Relaxed surfaces of Sb7SnAg23RhO32 (C2)

Miller indices refer to the conventional cell with roughly a = 14.4 Å, b = 14.2 Å, c = 8.7 Å, beta = 90.0°. A slab's termination, or an adsorbate's site, needn't be the most stable one. Unless it was free, the lattice is the bulk crystal's, which may come from another functional.

A (001) slab (46 Ag, 64 O, 2 Rh, 14 Sb and 2 Sn atoms), relaxed in r2SCAN with the first 49 atoms held:
128
Lattice="10.2597 0 0 -0.3403 10.2541 0 0 0 31.4833" pbc="T T F"
O 8.768 0.852 13.458
Ag 6.432 1.686 13.467
O 3.39 1.773 13.511
Ag 8.566 3.959 13.57
O 3.319 5.757 13.579
O 8.551 7.161 13.574
Ag 0.863 1.206 13.67
Sb 3.366 3.795 13.67
Ag 5.822 6.333 13.67
Sb 8.583 9.187 13.67
O 1.345 3.751 13.829
O 5.33 3.813 13.762
Ag 3.358 8.997 13.77
O 6.559 9.088 13.767
Ag 1.158 6.788 13.873
O 0.246 9.095 13.883
O 9.373 3.844 15.585
O 6.287 0.855 15.724
Ag 3.715 1.022 15.737
Ag 8.223 1.957 15.709
O 3.105 3.654 15.707
Ag 6.045 4.164 15.742
Ag 8.811 6.194 15.741
O 4.247 8.961 15.733
Sb 6.197 9.157 15.734
Sb 1.067 3.725 15.826
Ag 3.307 6.735 15.812
O 6.359 7.162 15.834
O 8.241 9.319 15.766
O 1.015 1.679 15.905
Ag 1.109 8.766 15.898
O 1.132 5.672 16.032
Ag 5.962 1.684 17.695
O 6.349 4.854 17.728
O 0.787 3.352 17.799
Ag 8.457 3.866 17.844
O 6.499 9.053 17.765
O 0.357 9.561 17.842
O 9.125 1.079 17.884
Sb 0.865 1.314 17.863
O 2.904 1.304 17.927
Ag 3.856 4.406 17.863
Sn 6.236 6.866 17.863
Ag 3.164 8.987 17.882
Rh 8.57 9.279 17.863
Ag 1.066 6.42 18.031
O 4.221 6.912 17.998
O 8.413 7.201 17.961
O 5.212 1.725 19.694
O 3.237 3.294 6.745
O 10.055 4.094 6.838
Ag 4.025 1.283 7.084
Ag 8.791 2.151 7.161
Ag 3.886 6.802 7.328
O 4.459 9.544 7.343
O 6.827 1.179 7.363
O 6.158 7.458 7.443
O 1.107 1.654 7.473
O 8.351 9.334 7.546
Sb 1.517 3.648 7.56
Sb 6.371 9.467 7.594
Ag 4.973 4.08 7.736
O 2.105 5.495 7.968
Ag 9.3 5.824 7.954
O 6.402 4.921 9.084
Ag 2.947 8.914 9.14
Ag 6.09 1.776 9.298
Sb 1.03 1.194 9.403
O 1.012 3.257 9.449
Sn 6.304 6.914 9.417
O 0.506 9.486 9.373
O 9.278 1.061 9.516
O 3.058 1.217 9.522
Ag 8.348 3.651 9.455
O 8.484 7.17 9.538
Rh 8.697 9.276 9.496
O 6.634 9.138 9.56
Ag 1.246 6.305 9.721
O 4.323 7.143 9.773
Ag 3.664 4.832 9.983
O 5.311 1.698 11.293
O 1.343 1.352 11.41
Ag 6.231 3.922 11.432
Sb 3.368 1.478 11.493
Ag 8.463 1.638 11.456
O 6.638 6.869 11.464
Ag 0.472 3.928 11.611
O 8.461 4.837 11.59
O 0.301 6.614 11.599
Sb 8.614 6.809 11.597
Ag 1.314 8.655 11.573
O 8.749 8.849 11.637
O 3.196 3.516 11.67
Ag 5.555 9.374 11.655
Ag 3.705 6.879 11.802
O 3.227 9.797 11.764
Ag 8.005 1.462 19.652
O 1.213 1.425 19.841
Sb 3.264 1.522 19.9
Ag 6.246 3.889 19.882
Ag 3.492 6.51 19.927
O 0.285 6.795 19.947
O 6.603 6.827 19.899
O 8.585 8.955 19.949
O 3.07 3.581 19.956
Ag 0.574 4.158 20.02
Sb 8.585 6.85 19.989
O 8.565 4.886 20.067
O 3.146 9.852 20.112
Ag 1.374 8.641 20.2
Ag 4.808 9.382 21.323
O 7.477 0.742 21.589
Ag 8.582 3.329 21.658
O 2.836 5.769 21.809
O 3.297 1.829 21.878
Sb 3.089 3.822 21.941
O 8.697 7.32 21.926
Sb 7.973 9.244 21.892
Ag 5.668 6.235 21.979
Ag 6.022 2.225 22.164
Ag 0.408 1.685 22.425
Ag 0.651 6.313 22.36
O 1.245 3.678 22.518
O 4.919 4.07 22.521
O 6.318 8.5 22.52
Ag 3.329 7.696 22.867
O 9.41 10.02 22.886
Ag 1.062 9.013 22.961

A (100) slab (46 Ag, 64 O, 2 Rh, 14 Sb and 2 Sn atoms), relaxed in r2SCAN with the first 53 atoms held:
128
Lattice="8.3867 0 0 0 14.2668 0 0 0 28.91" pbc="T T F"
O 6.166 8.973 11.703
O 6.303 5.22 11.823
O 6.103 2.348 11.949
O 6.232 11.832 11.851
Ag 8.258 1.286 12.004
Sb 4.065 2.065 12.004
Sb 8.258 5.588 12.004
Ag 4.065 5.667 12.004
Sb 4.065 8.83 12.004
Rh 8.258 8.773 12.004
Sn 8.258 12.13 12.004
Ag 4.065 12.8 12.004
O 2.027 2.348 12.058
O 1.827 5.22 12.184
O 1.898 11.832 12.156
O 1.964 8.973 12.304
O 8.215 7.147 13.277
O 8.334 10.375 13.337
O 4.132 0.688 13.403
O 3.881 3.502 13.423
O 3.944 10.308 13.387
O 8.297 4.177 13.477
O 4.253 7.559 13.453
O 8.098 13.497 13.481
Sb 1.882 3.714 13.569
Sb 1.973 10.51 13.662
Ag 6.108 14.204 13.708
Ag 1.887 14.261 14.053
Ag 6.093 3.815 14.218
Ag 6.252 7.196 14.337
Ag 6.096 10.822 14.284
Ag 1.981 7.143 14.573
O 1.653 2.269 14.873
O 1.951 12.006 14.926
O 2.096 4.988 15.061
O 1.955 9.282 15.198
Ag 8.032 1.778 15.406
Ag 3.902 12.599 15.624
Ag 3.798 1.45 15.668
Ag 8.214 5.608 15.695
Ag 4.204 8.583 15.712
Ag 8.175 12.741 15.685
Ag 4.1 5.466 15.756
Ag 8.357 8.912 15.974
O 6.047 2.148 16.182
O 5.905 12.121 16.319
O 6.051 4.873 16.454
O 6.349 9.403 16.507
Ag 6.021 0.01 16.807
Ag 1.75 0.062 17.043
Ag 1.906 3.688 17.096
Ag 1.909 10.949 17.162
Ag 6.115 7.127 17.327
O 2.05 12.179 7.71
Ag 2.087 14.221 7.717
O 2.062 1.99 7.802
O 1.837 5.399 8.018
Ag 3.938 4.91 8.2
Ag 8.117 5.37 8.243
Ag 4.102 9.129 8.168
Ag 4.08 12.212 8.325
Ag 0.022 1.882 8.444
Ag 4.173 1.939 8.417
O 2.009 8.788 8.4
Ag 8.307 8.775 8.388
Ag 8.302 12.325 8.359
O 6.218 9.26 8.795
O 6.01 4.941 8.891
O 6.113 12.005 9.032
O 6.388 2.195 9.125
Ag 2.39 6.902 9.292
Ag 6.106 7.103 9.462
Ag 1.912 3.539 9.618
Ag 1.986 10.766 9.587
Ag 6.182 14.221 9.871
Sb 6.155 10.517 10.326
Sb 6.254 3.69 10.416
Ag 1.987 14.208 10.495
O 3.99 0.689 10.63
O 4.251 3.538 10.617
O 8.204 4.084 10.599
O 3.898 7.511 10.627
O 4.191 10.3 10.633
O 8.37 13.506 10.555
O 8.346 7.14 10.749
O 8.166 10.379 10.679
Sb 6.057 3.383 17.722
Ag 1.953 7.011 17.744
O 3.725 0.562 17.789
Sb 6.126 10.854 17.812
O 0.031 6.216 17.911
O 4.113 10.605 17.94
O 8.11 11.283 17.937
O 4.061 3.244 18.026
O 8.1 3.254 18.048
O 3.85 7.865 17.98
O 8.227 14.217 18.101
Ag 3.728 12.791 18.929
O 6.043 1.804 18.998
O 6.138 12.418 19.087
O 6.139 4.722 19.195
Ag 8.137 8.41 19.168
O 5.988 9.458 19.278
Rh 8.128 1.613 19.356
Sb 3.877 1.695 19.363
Ag 3.925 5.561 19.357
Sb 3.948 9.211 19.437
Sb 8.115 12.71 19.448
Sn 8.164 4.958 19.498
O 1.892 9.458 19.644
O 1.818 1.903 19.703
O 1.669 12.316 19.735
O 1.776 4.735 20.032
O 4 0.268 20.62
O 8.047 0.038 20.654
O 8.101 3.161 20.703
O 3.874 3.08 20.799
O 8.013 6.435 20.849
O 3.994 7.794 20.781
O 3.842 10.691 20.774
Ag 1.8 7.119 20.923
Ag 6.006 7.085 20.888
O 8.02 11.35 20.888
Sb 1.744 10.87 21.108
Ag 5.986 0.053 21.212
Sb 1.839 3.189 21.275
Ag 5.996 3.163 21.374
Ag 5.893 11.172 21.354
